Relaxed structures from a DFT study of interstitial Cl in amorphous In-Ga-Zn oxide (In:Ga:Zn = 1:4:1)

They can include metastable forms and reference structures, such as a clean host or a free molecule. Learned potentials proposed many of the starting structures, and made any amorphous part.

A periodic cell (ClGa48In12O102Zn12, charge -1), relaxed in r2SCAN:
175
Lattice="12.9088 0 0 0 12.9088 0 0 0 12.9088" pbc="T T T"
In 3.006 10.178 0.028
In 1.292 0.126 0.305
O 8.135 1.376 0.263
O 10.698 9.389 0.332
O 4.96 10.919 0.536
Ga 7.31 4.158 0.577
O 6.823 6.002 0.569
O 12.513 1.266 0.722
O 0.146 3.692 0.97
Ga 6.314 9.735 0.995
Zn 10.953 0.134 1.132
Ga 0.813 5.414 1.129
O 7.97 10.617 1.073
O 12.801 11.502 1.171
Ga 4.582 12.618 1.152
O 10.187 2.121 1.291
Ga 8.896 6.624 1.303
O 3.855 3.018 1.534
O 4.231 6.613 1.454
In 11.904 8.041 1.493
O 2.789 12.341 1.499
O 8.87 4.799 1.679
O 6.979 2.929 1.941
Ga 11.821 2.705 2.025
O 2.4 9.641 1.951
Ga 8.532 1.785 2.139
O 0.625 6.94 2.121
Ga 5.999 6.956 2.12
O 7.714 7.773 2.164
O 10.292 7.165 2.418
O 5.385 8.809 2.359
Ga 0.835 10.562 2.502
O 9.354 12.837 2.718
O 4.887 0.512 2.755
Ga 2.531 3.175 2.804
O 1.67 4.765 2.847
Ga 8.43 11.138 2.855
In 5.361 2.592 3.115
Zn 3.564 5.729 3.087
Ga 3.657 8.987 3.104
O 12.722 9.182 3.14
O 11.359 4.109 3.178
O 1.842 1.605 3.39
Ga 9.517 4.32 3.365
O 6.686 11.152 3.384
O 11.9 1.349 3.476
Zn 2.922 12.849 3.527
O 5.582 6.012 3.631
O 8.921 2.56 3.807
O 2.883 7.439 3.821
Ga 0.868 7.748 3.852
O 9.353 10.025 3.936
O 1.376 11.625 3.874
O 3.886 3.835 4.047
In 9.011 7.901 3.976
Ga 10.582 0.242 4.203
Zn 0.029 4.728 4.173
Zn 5.776 12.618 4.338
Zn 6.183 9.557 4.386
O 8.854 5.672 4.466
O 4.228 10.061 4.479
Ga 0.449 1.58 4.607
O 11.491 11.609 4.596
O 12.758 6.496 4.812
O 6.106 1.706 4.852
O 7.176 8.05 5.06
Ga 6.032 6.582 5.333
O 3.94 12.738 5.299
O 0.487 3.235 5.366
Ga 0.376 11.43 5.425
O 10.436 8.304 5.522
O 1.439 8.566 5.478
Ga 10.629 10.167 5.51
O 9.832 0.696 5.796
In 7.991 1.755 5.761
Ga 3.903 4.357 5.882
Ga 2.934 7.497 5.854
Ga 3.575 11.02 5.943
O 0.466 0.356 5.991
Ga 11.646 7.097 6.11
O 4.748 7.694 6.069
O 5.606 4.952 6.247
O 2.615 5.666 6.207
Cl 7.041 12.167 6.236
Ga 8.896 5.306 6.258
Zn 4.55 1.315 6.505
O 12.375 10.189 6.507
O 8.231 3.628 6.561
O 1.881 11.002 6.622
O 3.149 2.887 6.677
O 10.615 5.667 6.699
Ga 1.387 3.363 6.989
O 9.646 10.853 6.97
Ga 1.027 9.389 7.258
O 4.651 10.373 7.291
O 7.635 6.037 7.436
Ga 9.967 12.633 7.457
O 5.867 2.419 7.588
Ga 6.712 4.122 7.669
O 2.41 8.079 7.706
Zn 5.313 8.566 7.691
Ga 0.435 0.35 7.841
O 0.363 4.64 7.834
O 12.466 7.558 7.756
O 8.622 0.964 8.114
Zn 11.343 4.7 8.134
In 1.474 6.297 8.187
O 11.605 0.013 8.32
O 0.911 2.1 8.298
O 4.463 0.282 8.382
O 10.986 2.906 8.651
In 8.662 10.037 8.68
Ga 4.961 11.476 8.725
O 9.491 8.056 8.752
O 6.974 8.715 8.824
Ga 7.889 7.089 8.913
Ga 9.285 2.392 9.103
Ga 11.188 7.466 9.105
O 6.804 11.325 9.141
Ga 5.203 1.805 9.193
O 8.136 3.767 9.185
O 4.639 7.511 9.205
O 1.287 9.759 9.234
O 1.547 12.683 9.198
O 5.749 4.506 9.299
O 2.843 5.117 9.301
O 9.444 11.835 9.448
Ga 12.562 2.693 9.553
Ga 4.492 5.759 9.667
O 10.961 5.756 9.731
Ga 7.825 12.803 9.698
In 3.01 8.675 9.813
O 4.396 10.333 10.108
Zn 2.24 1.29 10.187
O 6.686 1.338 10.244
Ga 1.103 11.249 10.23
O 3.85 2.326 10.316
O 1.26 7.069 10.293
O 7.427 6.258 10.525
Zn 6.227 9.73 10.546
In 11.04 12.798 10.473
Ga 7.131 4.268 10.64
O 9.485 1.405 10.705
O 11.476 8.321 10.716
O 12.56 1.31 10.804
O 0.412 3.817 10.781
Zn 1.716 5.149 10.867
O 12.319 11.226 10.954
O 8.745 9.716 11.128
O 4.753 6.084 11.527
Ga 0.154 7.732 11.574
O 7.457 12.172 11.561
In 10.708 5.294 11.736
Ga 9.946 8.52 11.778
O 2.039 11.598 11.8
Ga 6.389 6.913 11.905
O 11.109 3.324 12.006
O 8.565 4.045 12.004
O 3.135 8.379 11.968
Ga 6.749 0.914 12.071
O 6.074 3.531 12.1
O 1.96 1.855 12.176
Ga 9.531 2.412 12.313
Ga 0.034 2.648 12.252
O 6.309 8.713 12.281
In 4.042 2.704 12.383
O 9.466 6.876 12.447
Ga 8.737 11.146 12.352
O 10.377 12 12.534
Ga 12.05 10.537 12.637
O 5.055 0.848 12.72
O 2.172 5.447 12.736
O 12.34 6.369 12.705
Ga 3.488 6.73 12.731
O 0.413 9.105 12.761

A periodic cell (ClGa48In12O102Zn12, charge -1), relaxed in HSE06:
175
Lattice="12.9088 0 0 0 12.9088 0 0 0 12.9088" pbc="T T T"
In 3.018 10.184 0.015
In 1.29 0.117 0.293
O 8.14 1.384 0.261
O 10.707 9.38 0.339
O 4.952 10.925 0.539
Ga 7.307 4.159 0.57
O 6.816 6 0.572
O 12.525 1.261 0.728
O 0.149 3.687 0.969
Ga 6.307 9.738 0.978
Zn 10.952 0.14 1.114
Ga 0.808 5.411 1.123
O 7.959 10.617 1.087
O 12.823 11.494 1.155
Ga 4.574 12.621 1.158
O 10.195 2.112 1.282
Ga 8.904 6.62 1.314
O 4.23 6.649 1.44
O 3.852 3.008 1.523
In 11.902 8.042 1.504
O 2.784 12.364 1.492
O 8.869 4.8 1.681
O 6.981 2.931 1.932
O 2.422 9.659 1.933
Ga 11.824 2.701 2.021
Ga 8.538 1.793 2.125
O 0.588 6.914 2.138
Ga 6 6.962 2.116
O 7.718 7.752 2.175
O 10.289 7.178 2.425
O 5.397 8.821 2.355
Ga 0.853 10.563 2.489
O 9.35 12.84 2.728
O 4.878 0.513 2.755
Ga 2.542 3.175 2.805
O 1.683 4.76 2.834
Ga 8.432 11.139 2.866
In 5.361 2.587 3.091
Zn 3.554 5.745 3.066
Ga 3.662 8.986 3.091
O 12.747 9.182 3.122
O 11.363 4.103 3.169
O 1.841 1.621 3.41
Ga 9.528 4.333 3.358
O 6.706 11.17 3.428
O 11.899 1.352 3.482
Zn 2.913 12.862 3.529
O 5.561 6.025 3.62
O 8.929 2.574 3.786
O 2.869 7.452 3.807
Ga 0.859 7.744 3.856
O 9.353 10.019 3.938
O 1.371 11.624 3.866
O 3.901 3.829 4.033
In 9.009 7.901 3.982
Ga 10.584 0.24 4.201
Zn 0.029 4.735 4.169
Zn 5.78 12.64 4.348
Zn 6.181 9.556 4.38
O 8.87 5.665 4.476
O 4.224 10.054 4.47
Ga 0.443 1.586 4.615
O 11.483 11.611 4.609
O 6.125 1.728 4.817
O 12.748 6.499 4.819
O 7.17 8.035 5.05
Ga 6.013 6.582 5.318
O 3.945 12.739 5.303
O 0.472 3.238 5.37
Ga 0.378 11.43 5.42
O 10.437 8.305 5.521
O 1.436 8.552 5.479
Ga 10.627 10.166 5.517
In 8.007 1.788 5.688
O 9.825 0.711 5.786
Ga 2.929 7.491 5.849
Ga 3.906 4.354 5.868
Ga 3.585 11.017 5.931
O 0.462 0.353 5.992
Ga 11.634 7.09 6.119
O 4.739 7.692 6.062
O 5.606 4.957 6.238
O 2.627 5.666 6.196
Ga 8.893 5.293 6.266
Cl 7.046 12.256 6.268
Zn 4.527 1.309 6.533
O 12.383 10.191 6.501
O 8.215 3.618 6.562
O 1.892 10.991 6.598
O 3.13 2.895 6.659
O 10.606 5.661 6.709
Ga 1.375 3.371 6.986
O 9.638 10.861 6.971
Ga 1.035 9.392 7.245
O 4.677 10.383 7.268
Ga 9.958 12.643 7.442
O 7.649 6.02 7.454
O 5.824 2.435 7.609
Ga 6.7 4.118 7.673
O 2.399 8.076 7.703
Zn 5.308 8.567 7.685
Ga 0.412 0.364 7.841
O 0.375 4.662 7.825
O 12.451 7.552 7.759
Zn 11.359 4.709 8.146
O 8.645 0.934 8.16
In 1.478 6.306 8.194
O 11.587 0.017 8.318
O 0.878 2.11 8.288
O 4.466 0.268 8.398
O 10.975 2.923 8.678
In 8.668 10.03 8.674
Ga 4.983 11.468 8.711
O 9.491 8.059 8.759
O 6.983 8.708 8.814
Ga 7.894 7.085 8.916
Ga 9.283 2.38 9.123
Ga 11.186 7.47 9.112
O 6.819 11.313 9.14
Ga 5.215 1.778 9.209
O 8.111 3.732 9.194
O 4.62 7.526 9.198
O 1.306 9.776 9.22
O 1.521 12.698 9.198
O 5.758 4.548 9.296
O 2.841 5.14 9.313
O 9.451 11.793 9.482
Ga 12.543 2.671 9.569
Ga 4.488 5.778 9.669
O 10.962 5.764 9.744
Ga 7.844 12.779 9.705
In 3.006 8.686 9.807
O 4.404 10.327 10.084
Zn 2.245 1.289 10.197
Ga 1.101 11.254 10.224
O 6.691 1.302 10.254
O 3.867 2.307 10.332
O 1.243 7.074 10.29
O 7.435 6.267 10.535
Zn 6.227 9.712 10.53
In 11.035 12.776 10.472
Ga 7.125 4.279 10.639
O 9.502 1.398 10.722
O 11.472 8.316 10.723
O 12.535 1.298 10.817
O 0.426 3.786 10.78
Zn 1.695 5.154 10.866
O 12.327 11.222 10.959
O 8.741 9.687 11.16
O 4.75 6.115 11.521
Ga 0.145 7.723 11.58
O 7.476 12.151 11.57
In 10.716 5.297 11.737
Ga 9.953 8.506 11.794
O 2.038 11.588 11.795
Ga 6.392 6.91 11.913
O 11.11 3.338 12.017
O 8.558 4.04 12.005
O 3.125 8.397 11.954
Ga 6.77 0.88 12.075
O 6.062 3.559 12.095
O 1.964 1.836 12.175
Ga 9.534 2.421 12.309
Ga 0.034 2.64 12.257
O 6.3 8.71 12.281
In 4.064 2.677 12.385
Ga 8.747 11.12 12.364
O 9.48 6.863 12.463
O 10.382 11.979 12.54
Ga 12.059 10.524 12.638
O 5.083 0.844 12.737
O 2.159 5.484 12.732
O 12.337 6.359 12.702
Ga 3.484 6.752 12.72
O 0.4 9.084 12.771
